Relaxed structures: 4H SiC(10-10) on Immm Rb2PtS2(011)

2 cells of SiC(10-10) on 3 of Rb2PtS2(011), with [1-210] along [11-1]; the film is strained by +4.1% and +3.4% in the plane and −1.1% along its normal. The learned potential PET-MAD placed the film on the substrate, for up to three pairs of terminations. DFT then relaxed up to 6 Å on each side of the interface, with the rest of the substrate held and the rest of the film rigid, and the same atoms of each slab alone.

The interface (56 C, 12 Pt, 24 Rb, 24 S and 56 Si atoms), relaxed in r2SCAN+rVV10:
172
Lattice="1.8208 6.0955 0 -10.9245 0 0 0 0 53.76" pbc="T T F"
Rb -7.286 1.667 6.782
Rb -3.644 1.667 6.782
Rb -0.003 1.667 6.782
S -9.109 4.385 7.288
S -5.467 4.385 7.288
S -1.826 4.385 7.288
Pt -7.289 5.28 8.52
Pt -3.648 5.28 8.52
Pt -0.006 5.28 8.52
S -7.289 0.124 9.727
S -3.647 0.124 9.727
S -0.006 0.124 9.727
Rb -9.107 2.886 10.346
Rb -5.466 2.886 10.346
Rb -1.824 2.886 10.346
Rb -7.283 5.963 12.548
Rb -3.642 5.963 12.548
Rb 0 5.963 12.548
S -7.283 2.629 13.12
S -3.642 2.629 13.12
S 0 2.629 13.12
Pt -9.104 3.538 14.346
Pt -5.462 3.538 14.346
Pt -1.821 3.538 14.346
S -7.283 4.448 15.572
S -3.642 4.448 15.572
S 0 4.448 15.572
Rb -7.283 1.114 16.144
Rb -3.642 1.114 16.144
Rb 0 1.114 16.144
Rb -9.104 4.194 18.381
Rb -5.462 4.194 18.381
Rb -1.821 4.194 18.381
S -9.104 0.86 18.953
S -5.462 0.86 18.953
S -1.821 0.86 18.953
Pt -7.283 1.769 20.179
Pt -3.642 1.769 20.179
Pt 0 1.769 20.179
S -9.104 2.679 21.405
S -5.462 2.679 21.405
S -1.821 2.679 21.405
Rb -7.283 5.441 21.977
Rb -3.642 5.441 21.977
Rb 0 5.441 21.977
Rb -3.576 1.998 24.016
Rb 0.058 2.339 24.198
Rb -7.215 2.699 24.284
S -5.407 5.714 24.808
S -2.129 4.913 24.966
S -8.604 5.42 25.094
Pt 0.068 5.43 25.266
Pt -5.4 0.095 26.301
Pt -8.768 0.143 26.559
Rb -4.751 3.379 26.893
S -6.985 1.282 27.542
Rb -1.604 2.666 27.823
Rb -9.624 4.127 27.92
S -3.809 0.255 27.974
S -10.085 0.732 28.414
C -4.609 0.487 29.67
Si -6.426 1.016 29.661
C -3.788 3.553 29.871
Si -5.439 4.085 30.033
Si -9.433 0.33 30.448
Si -3.483 1.804 30.54
C -6.705 2.761 30.493
C -0.794 4.3 30.543
Si -2.562 4.847 30.517
C -5.773 5.86 30.506
C -1.722 1.276 30.591
Si -8.451 3.311 30.859
Si -0.671 2.617 31.315
C -8.718 5.083 31.299
Si 0.234 5.66 31.286
C -9.647 2.011 31.352
C -4.181 1.997 32.344
C -3.254 5.086 32.33
Si -5.091 5.643 32.337
Si -5.996 2.561 32.37
Si -3.971 0.289 33.189
C -7.146 1.261 33.171
Si -9.014 1.822 33.175
C -1.206 2.78 33.175
Si -3.068 3.351 33.175
C -6.223 4.309 33.155
Si -8.09 4.887 33.157
C -0.291 5.818 33.164
C -10.093 0.493 34.004
Si -1.064 1.07 34.009
C -9.171 3.544 34.003
Si -0.146 4.119 34.014
Si -6.49 1.064 34.949
Si -5.58 4.112 34.949
C -4.616 0.491 34.962
C -3.706 3.539 34.962
Si -9.45 0.302 35.794
C -1.665 1.254 35.807
Si -3.532 1.826 35.82
C -6.672 2.78 35.808
Si -8.54 3.35 35.794
C -0.755 4.302 35.807
Si -2.622 4.873 35.82
C -5.761 5.828 35.808
C -9.625 2.015 36.652
Si -0.574 2.585 36.666
C -8.714 5.063 36.652
Si 0.336 5.633 36.666
C -4.161 2.015 37.594
Si -6.035 2.588 37.582
C -3.251 5.063 37.594
Si -5.124 5.636 37.582
C -7.127 1.256 38.44
Si -8.995 1.826 38.426
C -1.21 2.778 38.439
C -6.217 4.304 38.44
Si -8.085 4.874 38.426
C -0.3 5.826 38.439
Si -3.987 0.302 38.452
Si -3.077 3.349 38.452
C -10.08 0.491 39.284
Si -1.03 1.061 39.298
C -9.17 3.539 39.284
Si -0.119 4.109 39.298
C -4.616 0.491 40.227
Si -6.49 1.064 40.214
C -3.706 3.539 40.227
Si -5.58 4.112 40.214
Si -9.45 0.302 41.059
C -1.665 1.254 41.072
Si -3.532 1.826 41.085
C -6.672 2.78 41.073
Si -8.54 3.35 41.059
C -0.755 4.302 41.072
Si -2.622 4.873 41.085
C -5.761 5.828 41.073
C -9.625 2.015 41.916
Si -0.574 2.585 41.93
C -8.714 5.063 41.916
Si 0.336 5.633 41.93
C -4.171 2.017 42.88
Si -6.072 2.598 42.865
C -3.26 5.065 42.88
Si -5.162 5.646 42.865
Si -3.998 0.302 43.69
C -7.131 1.257 43.7
Si -8.998 1.825 43.692
C -1.232 2.784 43.732
Si -3.088 3.35 43.69
C -6.221 4.305 43.7
Si -8.087 4.872 43.692
C -0.322 5.832 43.732
C -10.097 0.496 44.51
Si -0.978 1.045 44.51
C -9.187 3.544 44.51
Si -0.068 4.093 44.51
C -4.654 0.499 45.566
Si -6.604 1.095 45.579
C -3.744 3.547 45.566
Si -5.694 4.143 45.579
Si -3.476 1.805 46.121
Si -2.566 4.853 46.121
C -6.773 2.808 46.212
C -5.863 5.856 46.212
Si -9.434 0.294 46.39
C -1.743 1.277 46.44
Si -8.524 3.342 46.39
C -0.833 4.324 46.44
C -9.733 2.045 46.961
Si -0.453 2.549 46.964
C -8.822 5.093 46.961
Si 0.457 5.596 46.964

The strained slab of 4H SiC(10-10) alone (56 C and 56 Si atoms), relaxed in r2SCAN+rVV10:
112
Lattice="1.8208 6.0955 0 -10.9245 0 0 0 0 30.24" pbc="T T F"
C -4.69 0.529 6.577
Si -6.346 1.034 6.577
C -3.78 3.577 6.577
Si -5.435 4.082 6.578
C -6.723 2.81 7.133
C -5.813 5.858 7.133
Si -3.465 1.821 7.154
Si -2.554 4.868 7.154
C -1.684 1.276 7.28
C -0.774 4.324 7.28
Si -9.419 0.308 7.377
Si -8.509 3.356 7.377
C -9.641 2.037 8.02
Si -0.638 2.622 7.984
C -8.73 5.084 8.02
Si 0.273 5.669 7.984
C -4.123 2.023 9.023
Si -5.952 2.579 9.011
C -3.214 5.07 9.023
Si -5.042 5.627 9.011
C -7.1 1.266 9.83
C -6.191 4.313 9.83
Si -3.944 0.306 9.86
Si -8.96 1.832 9.855
C -1.168 2.783 9.853
Si -3.032 3.353 9.86
Si -8.05 4.88 9.856
C -0.259 5.831 9.852
C -10.05 0.5 10.688
Si -1.023 1.077 10.693
C -9.139 3.547 10.688
Si -0.112 4.125 10.694
C -4.581 0.498 11.643
Si -6.454 1.071 11.631
C -3.67 3.546 11.643
Si -5.544 4.119 11.631
Si -9.415 0.309 12.475
C -1.63 1.261 12.489
Si -3.496 1.833 12.502
C -6.636 2.787 12.489
Si -8.504 3.357 12.475
C -0.719 4.309 12.489
Si -2.586 4.88 12.502
C -5.726 5.835 12.489
C -9.589 2.022 13.333
Si -0.539 2.592 13.347
C -8.679 5.069 13.333
Si 0.372 5.64 13.347
C -4.126 2.022 14.276
Si -5.999 2.595 14.263
C -3.215 5.07 14.276
Si -5.089 5.642 14.263
Si -3.951 0.309 15.134
C -7.091 1.263 15.122
Si -8.959 1.833 15.108
C -1.174 2.785 15.121
Si -3.041 3.356 15.134
C -6.181 4.311 15.122
Si -8.049 4.881 15.108
C -0.264 5.832 15.121
C -10.044 0.498 15.966
Si -0.994 1.068 15.98
C -9.134 3.546 15.966
Si -0.084 4.116 15.98
C -4.581 0.498 16.908
Si -6.454 1.071 16.896
C -3.67 3.546 16.908
Si -5.544 4.119 16.896
Si -9.415 0.309 17.74
Si -8.504 3.357 17.74
C -1.63 1.261 17.753
Si -3.496 1.833 17.766
C -6.636 2.787 17.754
C -0.719 4.309 17.753
Si -2.586 4.88 17.766
C -5.726 5.835 17.754
C -9.589 2.022 18.598
Si -0.539 2.592 18.612
C -8.679 5.069 18.598
Si 0.372 5.64 18.612
Si -6.037 2.605 19.546
Si -5.127 5.652 19.546
C -4.135 2.024 19.562
C -3.225 5.072 19.562
Si -3.963 0.309 20.372
C -7.096 1.264 20.381
Si -8.962 1.832 20.374
C -1.196 2.791 20.414
Si -3.052 3.357 20.372
C -6.186 4.312 20.381
Si -8.052 4.879 20.374
C -0.286 5.838 20.414
C -10.061 0.503 21.192
Si -0.942 1.052 21.191
C -9.151 3.551 21.192
Si -0.032 4.1 21.191
C -4.618 0.506 22.247
C -3.708 3.554 22.247
Si -6.569 1.102 22.261
Si -5.659 4.15 22.261
Si -3.441 1.812 22.803
Si -2.531 4.86 22.803
C -6.738 2.815 22.893
C -5.828 5.862 22.893
Si -9.398 0.301 23.072
C -1.707 1.284 23.121
Si -8.488 3.349 23.072
C -0.797 4.331 23.121
C -9.697 2.052 23.642
Si -0.417 2.555 23.646
C -8.787 5.1 23.642
Si 0.493 5.603 23.646
